Relaxed surfaces of Sc4AsSe3 (I4/mmm)

Miller indices refer to the conventional cell with roughly a = 5.5 Å, c = 11.0 Å. A slab's termination, or an adsorbate's site, needn't be the most stable one. Unless it was free, the lattice is the bulk crystal's, which may come from another functional.

A (001) slab (3 As, 12 Sc and 9 Se atoms), relaxed in r2SCAN+rVV10 with the first 8 atoms held:
24
Lattice="5.4405 0 0 0 5.4405 0 0 0 28.6551" pbc="T T F"
Sc 2.72 2.72 12.909
Se 2.72 0 13.017
Se 0 2.72 13.017
Sc 0 0 13.124
As 0 0 15.746
Sc 2.72 0 15.746
Sc 0 2.72 15.746
Se 2.72 2.72 15.746
Se 2.72 0 7.348
Se 0 2.72 7.348
Sc 0 0 7.815
Sc 2.72 2.72 7.774
Sc 2.72 0 10.181
Sc 0 2.72 10.181
As 2.72 2.72 10.319
Se 0 0 10.41
Se 2.72 0 18.419
Se 0 2.72 18.419
Sc 0 0 18.452
Sc 2.72 2.72 18.589
Sc 2.72 0 21.018
Sc 0 2.72 21.018
Se 0 0 21.294
As 2.72 2.72 21.366

A (301) slab (12 As, 48 Sc and 36 Se atoms), relaxed in r2SCAN+rVV10:
96
Lattice="5.4405 0 0 0 33.2026 0 0 0 25.634" pbc="T T F"
Se 0 5.552 7.286
Sc 2.72 5.723 7.688
Se 2.72 8.289 7.734
Se 0 24.827 7.719
Sc 0 8.202 8.11
Sc 2.72 25.074 8.066
As 0 10.867 8.21
As 2.72 27.599 8.201
Sc 2.72 10.847 8.543
Sc 0 27.452 8.511
Se 2.72 13.563 8.616
Se 0 30.199 8.657
Sc 0 13.381 8.987
Sc 2.72 30.086 9.027
Se 0 16.189 9.066
Se 2.72 32.843 9.107
Sc 2.72 16.128 9.487
Se 2.72 18.83 9.523
Sc 0 32.753 9.541
Se 0 2.232 9.612
Sc 0 18.856 9.932
Sc 2.72 2.249 9.982
Sc 0 4.94 9.998
As 0 21.472 10.009
As 2.72 4.905 10.129
Sc 2.72 21.426 10.328
Sc 0 24.081 10.39
Sc 2.72 7.57 10.461
Se 2.72 24.196 10.514
Se 0 7.644 10.648
Sc 0 10.368 10.984
Se 0 26.93 11.049
Sc 2.72 26.943 10.96
Se 2.72 10.329 11.092
Sc 2.72 13.123 11.38
Sc 0 29.737 11.444
Se 0 13.016 11.568
Se 2.72 29.62 11.562
Sc 0 15.721 11.85
Sc 2.72 32.338 11.904
As 2.72 15.691 12.01
As 0 32.322 12.051
Sc 2.72 18.318 12.279
Sc 0 1.754 12.413
Se 2.72 1.809 12.537
Se 0 18.378 12.481
Se 0 4.526 12.726
Sc 2.72 4.517 12.799
Sc 0 21.071 12.835
Se 2.72 21.063 12.908
Se 0 23.779 13.097
Se 2.72 7.21 13.153
Sc 2.72 23.834 13.221
Sc 0 7.27 13.355
As 0 9.898 13.624
As 2.72 26.469 13.583
Sc 0 26.453 13.73
Sc 2.72 9.868 13.784
Se 2.72 12.572 14.066
Se 0 29.171 14.072
Sc 2.72 29.054 14.19
Sc 0 12.466 14.254
Se 0 15.26 14.542
Se 2.72 31.862 14.585
Sc 2.72 15.221 14.65
Sc 0 31.848 14.674
Se 2.72 17.945 14.986
Se 0 1.393 15.12
Sc 2.72 1.507 15.244
Sc 0 18.018 15.173
Sc 0 4.162 15.306
As 0 20.684 15.505
As 2.72 4.116 15.625
Sc 2.72 20.649 15.636
Sc 2.72 6.733 15.702
Sc 0 23.339 15.652
Se 2.72 23.357 16.022
Se 0 6.759 16.111
Sc 0 9.461 16.147
Sc 2.72 26.038 16.093
Se 0 25.948 16.527
Se 2.72 9.4 16.568
Sc 2.72 12.208 16.647
Sc 0 28.705 16.607
Se 0 12.026 17.018
Se 2.72 28.592 16.977
Sc 0 14.741 17.091
Sc 2.72 31.339 17.123
As 2.72 14.721 17.424
As 0 31.192 17.433
Sc 2.72 17.386 17.524
Sc 0 0.515 17.568
Se 2.72 0.762 17.915
Se 0 17.299 17.9
Sc 0 19.866 17.946
Se 2.72 20.037 18.348

A (301) slab (6 As, 24 Sc and 18 Se atoms), relaxed in r2SCAN+rVV10 with the first 20 atoms held:
48
Lattice="5.4405 0 0 -2.7203 16.6013 0 0 0 25.1868" pbc="T T F"
Sc 0 10.325 10.581
Se 2.72 10.325 10.581
Se 0 13.017 11.028
Sc 2.72 13.123 11.046
Sc 0 15.71 11.475
As 2.72 15.71 11.475
Sc 0 1.695 11.905
Se 2.72 1.801 11.923
Se 0 4.494 12.37
Sc 2.72 4.494 12.37
Se 2.72 7.186 12.817
Sc 0 7.293 12.835
As 0 9.879 13.264
Sc 2.72 9.879 13.264
Sc 0 12.465 13.694
Se 2.72 12.571 13.712
Se 0 15.264 14.159
Sc 2.72 15.264 14.159
Se 0 1.355 14.606
Sc 2.72 1.462 14.624
Se 2.72 8.182 7.339
Sc 0 8.428 7.672
As 0 10.95 7.773
Sc 2.72 10.826 8.054
Se 2.72 13.562 8.195
Sc 0 13.456 8.507
Se 0 16.227 8.617
Sc 2.72 16.136 8.981
Se 0 2.246 9.082
Sc 2.72 2.312 9.416
As 2.72 4.916 9.545
Sc 0 4.874 9.826
Sc 2.72 7.497 10.053
Se 0 7.616 10.139
As 2.72 4.097 15.028
Sc 0 4.084 15.133
Sc 2.72 6.735 15.342
Se 0 6.768 15.651
Sc 0 9.448 15.752
Se 2.72 9.413 16.127
Sc 2.72 12.225 16.249
Se 0 12.047 16.544
Sc 0 14.77 16.685
As 2.72 14.744 16.993
Sc 0 0.802 17.111
Se 2.72 0.754 17.41
Sc 2.72 3.319 17.474
Se 0 3.476 17.873

A (101) slab (6 As, 24 Sc and 18 Se atoms), relaxed in r2SCAN+rVV10:
48
Lattice="5.4405 0 0 0 12.1984 0 0 0 29.5084" pbc="T T F"
Se 0 5.037 7.311
Sc 2.72 5.078 7.763
Se 0 1.24 8.523
Se 2.72 7.499 8.556
Sc 2.72 1.357 8.925
Sc 0 7.297 8.89
Sc 0 3.692 9.731
As 0 9.767 9.78
As 2.72 3.689 9.936
Sc 2.72 9.673 10.069
Sc 0 12.11 10.92
Sc 2.72 6.091 11.017
Se 2.72 0.001 11.114
Se 0 6.081 11.175
Se 0 2.469 12.272
Sc 2.72 2.468 12.323
Sc 0 8.568 12.316
Se 2.72 8.535 12.395
Se 2.72 4.913 13.539
Se 0 11.007 13.504
Sc 0 5.001 13.605
Sc 2.72 11.086 13.564
As 2.72 1.238 14.75
Sc 0 1.251 14.719
Sc 2.72 7.34 14.789
As 0 7.354 14.759
Sc 2.72 3.59 15.903
Sc 0 9.704 15.944
Se 0 3.678 15.97
Se 2.72 9.783 16.004
Se 0 0.057 17.113
Sc 2.72 0.023 17.193
Sc 0 6.123 17.186
Se 2.72 6.123 17.236
Se 2.72 2.511 18.333
Se 0 8.59 18.394
Sc 0 2.501 18.491
Sc 2.72 8.68 18.588
Sc 0 11.117 19.439
As 0 4.902 19.572
As 2.72 11.023 19.728
Sc 2.72 4.899 19.777
Sc 2.72 1.295 20.619
Sc 0 7.234 20.584
Se 0 1.093 20.953
Se 2.72 7.352 20.985
Sc 0 3.514 21.745
Se 2.72 3.555 22.197

A (101) slab (3 As, 12 Sc and 9 Se atoms), relaxed in r2SCAN+rVV10 with the first 8 atoms held:
24
Lattice="5.4405 0 0 -2.7203 6.0992 0 0 0 28.291" pbc="T T F"
Se 2.72 4.902 12.319
Sc 0 4.999 12.367
Sc 0 1.246 13.537
As 2.72 1.246 13.537
Sc 2.72 3.593 14.706
Se 0 3.689 14.754
Se 0 0.033 15.972
Sc 2.72 0.033 15.972
Se 0 1.298 7.335
Sc 2.72 1.396 7.738
As 2.72 3.752 8.593
Sc 0 3.573 8.81
Sc 2.72 6.073 9.782
Se 0 6.084 9.913
Sc 2.72 2.441 11.081
Se 0 2.447 11.152
Se 2.72 2.507 17.129
Sc 0 2.561 17.289
As 0 4.981 18.385
Sc 2.72 4.901 18.471
Sc 2.72 1.34 19.441
Se 0 1.165 19.729
Sc 0 3.575 20.533
Se 2.72 3.618 20.965
